Relaxed structures from a DFT study of HfCl4 adsorbed on α-cristobalite SiO2(101) with 4.9 NH2 per nm²

They can include metastable forms and reference structures, such as a clean host or a free molecule. Learned potentials proposed many of the starting structures, and made any amorphous part.

A slab (Cl4H24HfN8O56Si32), relaxed in r2SCAN+rVV10 with the first 40 atoms held:
125
Lattice="12.8567 0 0 -2.0524 12.6918 0 0 0 30" pbc="T T F"
H 7.08 2.814 5
H 3.353 5.987 5
H -0.375 9.16 5
H 8.755 12.333 5
H 1.73 0.184 5.474
H 10.859 3.357 5.474
H 7.132 6.53 5.474
H 3.405 9.703 5.474
O 5.86 1.102 6.332
O 2.133 4.275 6.332
O 11.262 7.448 6.332
O 7.535 10.621 6.332
Si 6.589 2.542 6.355
Si 2.862 5.715 6.355
Si -0.866 8.888 6.355
Si 8.264 12.061 6.355
Si 2.254 0.294 6.843
O 9.267 0.518 6.773
Si 11.383 3.467 6.843
O 5.539 3.691 6.773
Si 7.656 6.64 6.843
O 1.812 6.864 6.773
Si 3.929 9.813 6.843
O 10.941 10.037 6.773
O 0 2.816 6.898
O 9.129 5.989 6.898
O 5.402 9.162 6.898
O 1.675 12.335 6.898
Si 5.232 0.017 7.345
O 2.383 1.84 7.29
Si 1.505 3.19 7.345
O 11.512 5.013 7.29
Si 10.634 6.363 7.345
O 7.785 8.186 7.29
Si 6.907 9.536 7.345
O 4.058 11.358 7.29
O 7.806 2.577 7.414
O 4.078 5.75 7.414
O 0.351 8.923 7.414
O 9.48 12.096 7.414
Si 10.774 11.239 7.848
Si 9.106 1.717 7.852
O 10.409 2.673 7.865
Si 5.375 4.893 7.852
O 6.682 5.841 7.868
Si 1.648 8.066 7.85
O 2.952 9.021 7.863
O -0.773 12.19 7.866
O 5.265 0.638 8.836
O 1.546 3.828 8.823
O 10.676 6.995 8.826
O 6.96 10.181 8.818
O 8.915 1.139 9.346
O 1.444 7.501 9.347
O 10.536 10.685 9.345
O 5.169 4.338 9.369
Si 4.695 0.375 10.316
O 0.197 2.164 10.337
Si 0.93 3.602 10.29
O 9.308 5.337 10.326
Si 10.076 6.76 10.303
O 5.552 8.53 10.281
Si 6.353 9.934 10.288
O 1.798 11.693 10.335
O -0.077 4.798 10.646
O 9.053 7.961 10.638
O 5.337 11.135 10.636
O 3.714 1.617 10.697
Si 5.793 4.566 10.845
Si -1.734 10.825 10.842
Si 9.489 1.309 10.852
O 3.497 7.022 10.941
Si 2.023 7.663 10.85
O -0.261 10.169 10.893
O 10.972 0.679 10.974
O 7.231 3.876 10.975
O 9.587 2.861 11.281
O 5.88 6.104 11.289
O 2.143 9.226 11.281
O -1.58 12.373 11.312
O 5.872 0.383 11.409
Si 12.488 1.071 11.395
O 2.159 3.634 11.356
Si 8.765 4.25 11.4
O 11.267 6.782 11.394
Si 5 7.471 11.378
O 7.541 9.943 11.38
Si 1.239 10.562 11.358
Si 3.474 2.812 11.73
Si -0.28 5.924 11.814
Si 8.843 9.075 11.807
Si 5.153 12.239 11.813
O 8.51 0.504 11.855
O 4.772 3.801 11.913
O 1.018 6.894 11.852
O 10.15 10.041 11.868
N 5.191 8.156 12.912
N -0.129 1.735 12.952
N 8.992 4.886 12.958
N 1.322 11.181 12.959
H -0.357 2.72 13.073
H 8.772 5.87 13.092
H 4.987 9.142 13.051
H 0.545 11.776 13.222
N -0.516 5.177 13.317
N 8.595 8.344 13.315
N 4.916 11.485 13.324
N 3.347 2.249 13.389
H 3.748 1.323 13.527
H 11.384 5.1 13.639
H 7.636 8.202 13.608
H 12.379 1.213 13.744
H 2.378 2.232 13.709
H 8.595 4.359 13.726
H 4.949 7.61 13.727
H 1.451 10.487 13.683
H 3.995 11.618 13.722
H 5.614 11.65 14.034
Cl 6.476 2.2 14.085
H 0.145 5.324 14.064
Cl 2.932 5.312 14.065
H 9.214 8.514 14.09
Hf 4.748 3.805 14.472
Cl 6.274 5.568 14.876
Cl 4.108 3.083 16.582

A slab (Cl4H24HfN8O56Si32), relaxed in r2SCAN+rVV10 with the first 40 atoms held:
125
Lattice="12.8567 0 0 -2.0524 12.6918 0 0 0 30" pbc="T T F"
H 7.08 2.814 5
H 3.353 5.987 5
H -0.375 9.16 5
H 8.755 12.333 5
H 1.73 0.184 5.474
H 10.859 3.357 5.474
H 7.132 6.53 5.474
H 3.405 9.703 5.474
O 5.86 1.102 6.332
O 2.133 4.275 6.332
O 11.262 7.448 6.332
O 7.535 10.621 6.332
Si 6.589 2.542 6.355
Si 2.862 5.715 6.355
Si -0.866 8.888 6.355
Si 8.264 12.061 6.355
Si 2.254 0.294 6.843
O 9.267 0.518 6.773
Si 11.383 3.467 6.843
O 5.539 3.691 6.773
Si 7.656 6.64 6.843
O 1.812 6.864 6.773
Si 3.929 9.813 6.843
O 10.941 10.037 6.773
O 0 2.816 6.898
O 9.129 5.989 6.898
O 5.402 9.162 6.898
O 1.675 12.335 6.898
Si 5.232 0.017 7.345
O 2.383 1.84 7.29
Si 1.505 3.19 7.345
O 11.512 5.013 7.29
Si 10.634 6.363 7.345
O 7.785 8.186 7.29
Si 6.907 9.536 7.345
O 4.058 11.358 7.29
O 7.806 2.577 7.414
O 4.078 5.75 7.414
O 0.351 8.923 7.414
O 9.48 12.096 7.414
Si 5.378 4.894 7.849
Si 1.649 8.067 7.847
Si 10.776 11.237 7.848
Si 9.106 1.719 7.854
O 10.409 2.675 7.865
O 6.681 5.848 7.864
O 2.954 9.019 7.866
O -0.774 12.188 7.865
O 5.244 0.63 8.841
O 1.553 3.824 8.829
O 10.662 7.005 8.82
O 6.943 10.16 8.831
O 5.187 4.323 9.345
O 1.44 7.496 9.344
O 10.542 10.661 9.336
O 8.928 1.156 9.36
Si 4.659 0.382 10.322
O 0.221 2.091 10.268
Si 0.942 3.536 10.288
O 9.25 5.362 10.308
Si 10.031 6.777 10.28
O 5.529 8.543 10.344
Si 6.335 9.944 10.307
O 1.83 11.655 10.358
O -0.126 4.703 10.638
O 9.03 7.983 10.632
O 5.336 11.167 10.636
O 3.64 1.574 10.712
Si 2.011 7.643 10.849
Si -1.726 10.815 10.835
Si 9.464 1.345 10.877
Si 5.729 4.518 10.857
O -0.259 10.15 10.902
O 7.196 3.864 11.023
O 3.481 7.001 10.964
O 10.939 0.714 11.057
O 9.568 2.902 11.299
O 5.857 6.071 11.281
O 2.104 9.183 11.331
O -1.585 12.37 11.261
O 5.851 0.42 11.411
Si 12.484 1.062 11.377
O 2.105 3.591 11.409
Si 8.72 4.278 11.393
O 11.249 6.779 11.35
Si 4.989 7.435 11.397
O 7.521 9.954 11.404
Si 1.237 10.551 11.388
Si -0.314 5.896 11.709
Si 3.431 2.747 11.811
O 4.702 3.749 11.838
O 1.003 6.816 11.818
Si 8.833 9.092 11.811
Si 5.124 12.268 11.813
O 8.465 0.559 11.879
O 10.141 10.049 11.858
N -0.211 1.806 12.915
N 8.997 4.957 12.939
N 5.169 8.075 12.963
N 1.353 11.181 12.974
H 8.744 5.935 13.072
H 4.982 9.064 13.098
H 0.851 12.049 13.131
H 0.743 1.804 13.272
N 3.14 2.022 13.335
H -0.351 4.196 13.284
N -0.641 5.181 13.286
N 8.599 8.34 13.315
N 4.883 11.523 13.322
H 11.188 5.141 13.373
H 3.866 1.387 13.646
H 12.027 1.468 13.64
H 3.927 11.444 13.644
H 8.714 4.424 13.75
H 4.809 7.543 13.744
H 7.647 8.283 13.653
H 1.115 10.534 13.717
H 2.95 2.675 14.087
H 9.269 8.477 14.055
H 5.524 11.684 14.081
Cl -0.749 8.165 14.32
Cl 2.272 5.237 14.481
Hf 0.239 6.207 15.195
Cl 11.654 4.787 16.356
Cl 1.205 7.298 17.041

A slab (H24N8O56Si32), relaxed in r2SCAN+rVV10 with the first 40 atoms held:
120
Lattice="12.8567 0 0 -2.0524 12.6918 0 0 0 26" pbc="T T F"
H 7.08 2.814 5
H 3.353 5.987 5
H -0.375 9.16 5
H 8.755 12.333 5
H 1.73 0.184 5.474
H 10.859 3.357 5.474
H 7.132 6.53 5.474
H 3.405 9.703 5.474
O 5.86 1.102 6.332
O 2.133 4.275 6.332
O 11.262 7.448 6.332
O 7.535 10.621 6.332
Si 6.589 2.542 6.355
Si 2.862 5.715 6.355
Si -0.866 8.888 6.355
Si 8.264 12.061 6.355
Si 2.254 0.294 6.843
O 9.267 0.518 6.773
Si 11.383 3.467 6.843
O 5.539 3.691 6.773
Si 7.656 6.64 6.843
O 1.812 6.864 6.773
Si 3.929 9.813 6.843
O 10.941 10.037 6.773
O 0 2.816 6.898
O 9.129 5.989 6.898
O 5.402 9.162 6.898
O 1.675 12.335 6.898
Si 5.232 0.017 7.345
O 2.383 1.84 7.29
Si 1.505 3.19 7.345
O 11.512 5.013 7.29
Si 10.634 6.363 7.345
O 7.785 8.186 7.29
Si 6.907 9.536 7.345
O 4.058 11.358 7.29
O 7.806 2.577 7.414
O 4.078 5.75 7.414
O 0.351 8.923 7.414
O 9.48 12.096 7.414
Si 5.373 4.89 7.845
Si 10.778 11.241 7.845
Si 9.103 1.719 7.851
O 10.408 2.674 7.865
O 6.68 5.842 7.866
Si 1.651 8.065 7.854
O 2.954 9.02 7.865
O -0.773 12.192 7.865
O 5.268 0.654 8.823
O 1.544 3.827 8.824
O 10.655 6.989 8.835
O 6.951 10.157 8.835
O 8.902 1.151 9.348
O 5.141 4.29 9.324
O 10.566 10.672 9.338
O 1.474 7.501 9.361
Si 4.668 0.438 10.3
O 0.147 2.191 10.325
Si 0.941 3.599 10.297
O 9.283 5.321 10.329
Si 10.064 6.736 10.31
O 5.605 8.491 10.332
Si 6.337 9.932 10.309
O 1.834 11.713 10.338
O 3.646 1.643 10.63
O -0.073 4.808 10.638
O 5.322 11.134 10.645
O 9.045 7.926 10.705
Si 5.738 4.471 10.813
Si -1.715 10.86 10.836
Si 9.463 1.298 10.858
O 7.205 3.803 10.899
Si 2.013 7.69 10.877
O 10.943 0.664 10.97
O -0.249 10.203 10.953
O 3.486 7.054 11.059
O 5.888 6.034 11.192
O 9.583 2.854 11.308
O 2.106 9.242 11.31
O -1.59 12.411 11.273
O 5.867 0.478 11.38
Si 12.457 1.088 11.377
O 2.13 3.619 11.39
Si 8.706 4.21 11.358
O 11.252 6.765 11.405
Si 5.031 7.402 11.387
O 7.527 9.965 11.418
Si 1.261 10.622 11.387
Si 3.446 2.759 11.794
Si -0.279 5.92 11.803
Si 8.844 9.106 11.794
O 10.132 10.088 11.838
Si 5.093 12.263 11.805
O 8.472 0.511 11.857
O 4.751 3.723 11.858
O 1.011 6.897 11.876
N -0.196 1.739 12.942
N 8.829 4.858 12.943
N 1.429 11.286 12.948
N 5.192 8.021 12.97
H -0.392 2.729 13.066
H 8.323 5.726 13.089
H 1.24 12.278 13.068
N 3.196 2.023 13.307
N -0.528 5.18 13.317
H 6.14 8.028 13.332
N 8.565 8.377 13.327
N 4.754 11.608 13.334
H 3.758 11.438 13.456
H 2.234 1.949 13.614
H 11.366 5.101 13.622
H 9.319 7.775 13.638
H 5.247 10.757 13.571
H 12.293 1.217 13.724
H 8.595 4.219 13.692
H 4.558 7.666 13.67
H 1.084 10.765 13.74
H 3.833 2.191 14.068
H 0.096 5.374 14.083
H 8.358 9.025 14.077
